Relaxed structures: amorphous Fe82B13Ni5

A learned potential made each cell by melting and quenching, and DFT then relaxed it at 0 K.

A cell of the glass, with its volume free (B14Fe85Ni5), relaxed in r2SCAN:
104
Lattice="10.4884 0 0 0 10.4884 0 0 0 10.4884" pbc="T T T"
Fe 5.917 3.912 0.007
Fe 4.561 1.523 0.111
Fe 0.342 1.864 0.244
Fe 8.442 3.615 0.154
Fe 9.61 5.754 0.255
Fe 4.804 7.668 0.323
B 8.431 7.436 0.411
Fe 0.014 7.852 0.628
Fe 5.762 10.054 0.83
Fe 1.927 3.59 0.885
Fe 8.641 9.561 0.887
Fe 3.364 9.6 1.482
Fe 0.807 10.202 1.465
Fe 2.587 1.451 1.635
Fe 8.903 1.533 1.572
Fe 7.573 5.343 1.58
Fe 5.101 5.716 1.569
Fe 6.851 7.855 1.568
Fe 6.488 2.206 1.75
B 3.114 5.142 1.698
B 3.272 7.021 1.651
Fe 1.269 6.014 1.84
Fe 10.134 4.057 2.042
Fe 4.272 3.326 2.168
B 8.079 3.431 2.274
B 10.102 8.753 2.37
Fe 9.179 6.902 2.532
Fe 7.148 0.053 2.766
Fe 4.579 0.644 2.819
Fe 1.632 8.127 2.786
Fe 4.914 8.195 2.838
Fe 0.639 1.971 2.903
Fe 2.097 3.945 3.262
Fe 9.575 10.431 3.29
Fe 6.293 3.973 3.451
Fe 6.506 6.437 3.531
B 2.772 1.881 3.59
Fe 3.173 6.313 3.732
Fe 8.555 4.769 3.835
Fe 8.55 2.255 3.942
Fe 7.709 8.549 3.939
Fe 1.685 10.437 3.859
Fe 0.44 5.93 4.031
Fe 6.214 1.694 4.333
Fe 10.121 8.316 4.365
Fe 3.401 8.678 4.565
B 10.363 1.209 4.653
Fe 4.087 2.961 4.744
Fe 0.009 3.559 4.701
Fe 5.73 9.736 4.713
Fe 3.719 0.6 5.045
Fe 4.758 5.156 5.092
Ni 8.345 6.626 5.126
Fe 8.216 0.07 5.327
B 6.882 5.24 5.262
Fe 2.134 4.776 5.474
Fe 1.728 1.912 5.566
Fe 5.736 7.327 5.684
Fe 1.516 7.786 5.807
Fe 0.225 10.085 5.942
B 2.288 10.017 6.02
Fe 6.147 3.482 6.153
Ni 9.608 1.799 6.348
Fe 8.553 4.068 6.324
Fe 10.365 5.907 6.336
Fe 5.434 1.022 6.47
Fe 3.528 6.655 6.595
Fe 9.204 8.239 6.556
Fe 4.27 9.22 6.802
Fe 6.949 9.119 6.916
Fe 0.572 3.522 6.998
Fe 3.531 3.422 7.061
Fe 7.486 1.707 7.274
Fe 7.562 6.291 7.35
Fe 3.182 0.943 7.588
Fe 5.243 5.142 7.847
Ni 1.902 5.296 7.764
B 10.469 9.19 7.811
Fe 0.695 0.878 7.967
Fe 2.093 9.212 7.958
Fe 5.518 7.593 8.262
Fe 8.707 10.349 8.281
Ni 5.348 2.558 8.443
Fe 7.342 3.911 8.468
Fe 9.646 5.064 8.545
Fe 0.814 7.285 8.46
Fe 5.859 0.126 8.629
Fe 9.413 2.517 8.72
Fe 9.042 7.79 8.905
Fe 1.565 3.074 9.009
Ni 3.369 6.775 8.969
B 3.453 2.378 9.066
Fe 4.052 9.416 9.416
Fe 3.676 4.345 9.729
Fe 7.023 8.738 9.689
Fe 0.248 9.711 9.699
B 5.062 5.91 9.787
Fe 7.134 6.093 9.798
Fe 2.339 0.53 9.937
Fe 7.282 1.5 9.953
B 9.276 0.72 10.103
Fe 1.452 5.533 10.065
B 0.024 3.874 10.258
Fe 2.207 8.185 10.477

A cell of the glass, with its volume free (B12Fe80Ni5), relaxed in r2SCAN:
97
Lattice="10.2519 0 0 0 10.2519 0 0 0 10.2519" pbc="T T T"
Fe 3.732 4.274 0.128
Fe 3.281 1.956 0.361
Fe 2.81 9.534 0.406
Fe 0.972 0.92 0.558
Fe 8.45 8.328 0.561
B 4.8 9.024 0.612
B 0.523 8.975 0.741
Fe 5.986 4.887 1
Fe 1.986 7.424 1.032
Fe 6.864 2.027 1.112
Fe 1.302 3.307 1.083
Fe 6.059 7.435 1.426
Fe 9.189 0.066 1.541
Fe 8.309 5.974 1.475
Fe 6.582 9.889 1.656
Fe 9.156 3.492 1.787
Fe 0.602 5.487 1.934
Fe 4.311 0.47 2.081
Fe 4.561 3.079 2.096
Fe 4.001 5.883 2.068
Fe 10.222 7.758 2.392
Fe 3.79 8.302 2.381
Fe 2.269 1.712 2.642
Fe 1.453 9.714 2.553
B 0.201 1.291 2.859
Fe 7.04 3.959 2.932
B 2.108 6.791 3.003
Fe 7.904 8.114 2.97
Fe 2.553 4.458 3.111
Fe 8.318 1.671 3.171
Fe 6.315 6.314 3.438
Fe 5.895 1.514 3.587
Fe 0.565 3.279 3.729
Fe 9.046 5.508 3.68
B 7.45 10.051 3.653
Fe 5.59 8.993 3.874
Ni 9.531 9.934 3.931
B 8.769 3.465 4.001
Fe 5.037 4.42 4.109
Fe 3.792 6.807 4.322
Fe 3.553 2.502 4.414
Fe 3.478 10.136 4.386
Fe 1.657 8.439 4.606
Fe 1.069 5.931 4.714
Fe 9.541 7.682 4.739
Fe 1.34 0.905 4.875
Fe 7.095 3.062 5.221
B 5.807 7.311 5.179
Fe 9.465 1.893 5.4
Fe 7.51 6.051 5.513
Fe 7.364 8.658 5.473
Fe 7.432 0.71 5.558
Fe 2.949 4.686 5.567
Fe 9.349 4.294 5.765
Fe 5.134 1.044 5.91
B 9.67 6.178 6.068
Fe 1.175 3.261 6.174
Fe 9.845 9.65 6.246
Ni 5.011 5.849 6.307
Fe 4.628 8.643 6.252
Fe 4.938 3.463 6.403
Fe 2.728 7.044 6.486
Fe 2.933 1.753 6.615
B 8.626 7.519 6.578
Fe 2.222 9.559 6.802
Fe 0.43 7.672 7.138
Ni 7.109 4.41 7.153
Fe 0.632 1.27 7.471
Fe 6.505 7.281 7.462
Fe 0.859 5.321 7.563
Fe 6.35 9.933 7.605
B 4.297 0.398 7.655
Ni 8.607 0.831 7.673
Fe 9.244 3.238 7.786
B 4.288 6.871 7.922
Fe 3.228 4.995 7.997
Fe 8.741 5.907 7.962
Fe 6.57 2.189 8.12
Fe 8.464 8.541 8.318
Fe 4.173 2.607 8.467
Fe 4.203 8.85 8.622
Fe 5.503 4.825 8.715
Fe 2.568 0.623 8.776
Fe 1.568 3.131 8.829
Fe 2.217 7.531 8.773
Fe 0.306 9.572 8.99
Fe 6.352 8.603 9.628
Ni 7.28 6.4 9.693
Fe 7.756 0.321 9.762
Fe 5.172 0.651 9.816
Fe 7.583 3.814 9.791
Fe 10.202 7.075 9.811
Fe 9.424 2.113 9.893
Fe 9.83 4.633 9.868
Fe 1.815 5.417 10.004
B 5.441 3.017 10.095
Fe 4.271 6.845 10.059

A cell of the glass, with its volume free (B14Fe84Ni5), relaxed in r2SCAN:
103
Lattice="10.4342 0 0 0 10.4342 0 0 0 10.4342" pbc="T T T"
Fe 6.678 4.228 0.056
Fe 6.381 8.34 0.082
Fe 4.063 3.568 0.165
Fe 2.317 8.239 0.183
Fe 1.662 4.341 0.317
Fe 8.832 9.307 0.334
Fe 10.302 2.859 0.519
Fe 3.274 6.024 0.562
B 4.322 8.083 0.764
Fe 2.073 1.797 0.909
Fe 5.581 6.105 0.955
B 8.441 3.556 1.066
Fe 8.785 1.087 1.225
B 4.576 1.8 1.231
Fe 7.971 6.885 1.17
Fe 0.883 10.112 1.288
Fe 6.238 10.425 1.269
Fe 3.679 10.259 1.437
Fe 10.398 7.891 1.463
Fe 6.757 2.444 1.577
Fe 9.733 5.076 1.947
B 2.946 4.506 2.056
B 0.465 1.646 2.266
Fe 5.013 3.992 2.417
Fe 1.443 6.155 2.434
Fe 1.103 3.635 2.506
Fe 7.335 4.898 2.452
Fe 5.516 7.847 2.461
Fe 2.944 8.305 2.61
Fe 7.833 8.938 2.575
Fe 3.116 2.471 2.872
Fe 9.179 2.819 3.028
Ni 3.906 6.09 3.018
Fe 5.163 1.439 3.107
Fe 9.885 0.169 3.223
Fe 2.138 0.295 3.349
Fe 7.47 0.725 3.29
Fe 9.17 6.923 3.352
Fe 0.737 8.552 3.739
Fe 4.875 9.7 3.682
Fe 6.994 3.048 3.989
Fe 2.671 4.421 4.338
Fe 0.834 2.258 4.389
Fe 0.227 4.83 4.449
B 4.444 7.557 4.484
Fe 6.863 7.589 4.451
Fe 5.569 5.408 4.646
B 6.97 9.658 4.611
Fe 4.677 3.032 4.738
Fe 8.216 5.125 4.738
Fe 2.17 6.819 4.687
Fe 9.062 9.053 4.984
Fe 2.848 9.12 5.13
Fe 6.128 1.031 5.344
Fe 8.734 1.054 5.319
Fe 0.674 0.126 5.378
Fe 10.034 6.925 5.527
Fe 3.442 1.077 5.571
Fe 5.217 9.11 5.846
Fe 9.369 3.247 5.876
B 5.592 7.087 5.992
Fe 6.542 3.749 6.186
B 9.619 5.184 6.487
Fe 1.583 2.959 6.631
Fe 3.821 4.062 6.584
Fe 1.438 5.501 6.605
Fe 7.711 6.694 6.599
Fe 3.613 7.017 6.633
Fe 1.028 8.434 6.632
B 5.119 2.284 6.707
Fe 7.444 9.616 6.681
B 9.294 8.282 6.942
Fe 7.397 1.778 7.392
Fe 9.573 10.302 7.412
Fe 1.563 0.472 7.503
Fe 5.509 5.679 7.48
Fe 5.368 0.342 7.592
Ni 3.359 9.276 7.662
Ni 9.914 2.147 7.842
Fe 8.144 4.391 7.812
Fe 5.861 8.241 7.909
Fe 9.81 6.559 8.07
Fe 3.657 1.865 8.168
Fe 5.617 3.517 8.427
Fe 0.304 4.406 8.484
Fe 1.988 7.013 8.468
Fe 3.019 4.796 8.641
Fe 8.184 8.325 8.638
Fe 1.672 2.488 9.099
Fe 7.076 6.248 9.227
Fe 4.346 7.201 9.242
Fe 0.236 8.73 9.159
Fe 7.239 10.409 9.235
Fe 8.222 2.51 9.58
B 4.961 5.24 9.552
Fe 2.263 0 9.654
Fe 10.323 0.705 9.702
Fe 4.617 9.749 9.684
Ni 5.729 1.69 9.863
B 9.241 7.209 10.012
Ni 9.018 5.007 10.109
B 3.764 1.337 10.192
Fe 0.662 6.325 10.31

A cell of the glass, with its volume free (B12Fe80Ni5), relaxed in r2SCAN:
97
Lattice="10.2472 0 0 0 10.2472 0 0 0 10.2472" pbc="T T T"
Fe 0.695 3.767 0.068
Fe 2.349 5.799 0.057
B 10.112 9.562 0.141
B 5.31 9.966 0.155
Fe 5.961 3.684 0.292
Fe 8.599 3.192 0.438
Fe 3.975 1.524 0.502
Fe 1.91 0.058 0.698
Fe 0.993 7.812 0.746
B 1.976 2.244 0.75
Fe 5.828 7.837 0.884
Fe 8.57 8.265 0.942
Ni 6.395 1.437 1.002
Fe 7.667 5.651 0.994
Fe 8.605 0.638 1.152
B 4.041 4.854 1.206
B 0.81 5.718 1.32
Fe 4.116 9.567 1.685
Fe 3.568 6.806 1.835
Fe 2.139 4.097 1.957
Fe 9.598 4.54 2.025
Fe 4.502 3.089 2.228
Fe 6.793 9.557 2.166
Fe 0.411 2.168 2.331
Fe 5.742 5.442 2.32
Ni 7.186 3.258 2.436
Fe 0.166 9.788 2.385
Fe 9.714 6.941 2.511
Fe 2.806 1.248 2.642
Fe 2.271 8.664 2.825
Fe 7.287 7.266 2.966
Fe 5.363 1.015 3.176
B 9.007 3.06 3.328
Fe 1.571 6.194 3.264
Fe 4.997 7.973 3.361
Fe 8.176 1.014 3.595
Fe 3.732 5.112 3.622
Fe 7.958 5.105 3.861
Fe 8.781 8.854 3.881
Fe 2.334 3.151 4.171
Fe 0.239 4.339 4.214
Fe 5.723 3.549 4.309
Fe 1.634 0.732 4.57
Fe 3.69 9.644 4.57
Fe 6.514 9.501 4.67
B 9.839 0.056 4.801
Fe 5.604 6.067 4.784
Fe 1.041 8.608 4.898
B 6.385 1.455 4.957
Fe 10.046 2.11 4.988
Fe 7.91 2.99 5.05
Fe 9.682 6.57 4.967
Fe 3.13 7.152 4.961
Fe 4.111 1.835 5.125
Ni 7.413 7.332 5.414
Fe 1.896 5.243 5.809
Fe 4.231 4.36 6.016
Fe 8.104 0.691 6.094
Fe 5.043 8.129 6.059
Fe 6.986 4.77 6.269
Ni 9.356 8.749 6.321
Fe 1.7 2.818 6.447
Fe 9.665 4.517 6.476
Fe 5.296 0.179 6.658
Fe 2.731 0.383 6.703
Fe 0.403 0.563 6.788
Fe 6.219 2.438 6.792
Fe 0.763 7.033 7.058
B 8.113 3.244 7.152
Fe 8.575 6.516 7.31
Fe 2.936 8.334 7.255
Ni 7.234 8.738 7.37
Fe 5.951 6.434 7.476
Fe 3.927 2.219 7.591
B 2.979 4.041 7.701
B 7.023 0.431 7.865
Fe 3.434 6.094 7.952
Fe 9.911 2.765 8.112
Fe 5.165 4.146 8.24
Fe 1.201 4.875 8.238
Fe 9.078 0.119 8.492
Fe 5.214 8.456 8.676
Fe 1.946 1.913 8.802
Fe 7.739 2.1 8.85
Fe 7.601 4.668 8.806
Fe 1.305 9.414 8.75
Fe 3.581 0.012 8.915
B 1.551 7.189 8.937
Fe 9.594 8.098 8.879
Fe 5.571 1.241 8.983
Fe 7.357 7.133 9.353
Fe 9.75 5.894 9.817
Fe 7.201 9.679 9.774
Fe 3.339 3.691 9.867
Fe 5.094 5.955 9.913
Fe 3.247 8.089 9.985
Fe 0.102 1.387 10.15
